Relaxed crystal structures

ScGe3Te6 (P-1), relaxed in r2SCAN+rVV10:
{"group": "P-1", "cell": {"a": 10.686, "b": 8.202, "c": 7.414, "alpha": 89.84, "beta": 90.15, "gamma": 80}, "sites": [["Sc", "2i", 0.3244, 0.147, 0.0007], ["Ge", "2i", 0.6746, 0.3362, 0.1593], ["Ge", "2i", 0.6719, 0.341, 0.8336], ["Ge", "2i", 0.0124, 0.4883, 0.1633], ["Te", "2i", 0.1225, 0.2027, 0.2599], ["Te", "2i", 0.4384, 0.3609, 0.2728], ["Te", "2i", 0.7759, 0.5854, 0.2782], ["Te", "2i", 0.1026, 0.7383, 0.2964], ["Te", "2i", 0.4553, 0.889, 0.2504], ["Te", "2i", 0.7753, 0.0505, 0.2681]]}

ScB3O6 (C2), relaxed in r2SCAN+rVV10:
{"group": "C2", "cell": {"a": 6.104, "b": 5.759, "c": 6.438, "beta": 96.99}, "sites": [["Sc", "2a", 0, 0, 0], ["B", "2b", 0, 0.8512, 0.5], ["B", "4c", 0.2193, 0.1688, 0.7043], ["O", "4c", 0.0571, -0.003, 0.6885], ["O", "4c", 0.1846, 0.7111, 0.4665], ["O", "4c", 0.2489, 0.762, 0.0972]]}

Bi3ScS6 (R-3), relaxed in r2SCAN+rVV10:
{"group": "R-3", "cell": {"a": 11.742, "c": 13.084}, "sites": [["Bi", "18f", 0.0562, 0.2656, 0.1986], ["Sc", "3a", 0, 0, 0], ["Sc", "3b", 0, 0, 0.5], ["S", "18f", 0.0297, 0.1985, 0.3957], ["S", "18f", 0.0323, 0.1896, 0.8828]]}

Bi3ScS6 (P21/m), relaxed in r2SCAN+rVV10:
{"group": "P2_1/m", "cell": {"a": 11.006, "b": 3.938, "c": 10.632, "beta": 89.03}, "sites": [["Sc", "2e", 0.4905, 0.25, 0.1681], ["Bi", "2e", 0.016, 0.25, 0.3256], ["Bi", "2e", 0.6625, 0.75, 0.4484], ["Bi", "2e", 0.1779, 0.75, 0.016], ["S", "2e", 0.6, 0.75, 0.0583], ["S", "2e", 0.1293, 0.75, 0.4482], ["S", "2e", 0.7084, 0.25, 0.2855], ["S", "2e", 0.2339, 0.25, 0.1871], ["S", "2e", 0.4472, 0.75, 0.3501], ["S", "2e", 0.9589, 0.75, 0.1303]]}

Bi3ScS6 (P21/m), relaxed in r2SCAN:
{"group": "P2_1/m", "cell": {"a": 11.244, "b": 3.95, "c": 10.677, "beta": 89.11}, "sites": [["Sc", "2e", 0.493, 0.25, 0.1655], ["Bi", "2e", 0.0237, 0.25, 0.3269], ["Bi", "2e", 0.6584, 0.75, 0.4434], ["Bi", "2e", 0.1732, 0.75, 0.0168], ["S", "2e", 0.6003, 0.75, 0.0564], ["S", "2e", 0.1301, 0.75, 0.4515], ["S", "2e", 0.7049, 0.25, 0.2837], ["S", "2e", 0.2316, 0.25, 0.1852], ["S", "2e", 0.4476, 0.75, 0.3468], ["S", "2e", 0.9606, 0.75, 0.1311]]}

Bi3ScS6 (R-3), relaxed in r2SCAN:
{"group": "R-3", "cell": {"a": 11.844, "c": 13.083}, "sites": [["Bi", "18f", 0.0566, 0.2638, 0.1993], ["Sc", "3a", 0, 0, 0], ["Sc", "3b", 0, 0, 0.5], ["S", "18f", 0.0326, 0.1992, 0.3961], ["S", "18f", 0.0314, 0.1885, 0.8821]]}

Y3ScO6 (R3), relaxed in r2SCAN+rVV10:
{"group": "R3", "cell": {"a": 5.664, "c": 14.723}, "sites": [["Sc", "3a", 0, 0, 0], ["Y", "3a", 0, 0, 0.2158], ["Y", "3a", 0, 0, 0.4946], ["Y", "3a", 0, 0, 0.7133], ["O", "9b", 0.0083, 0.7191, 0.1003], ["O", "9b", 0.0268, 0.3148, 0.6036]]}
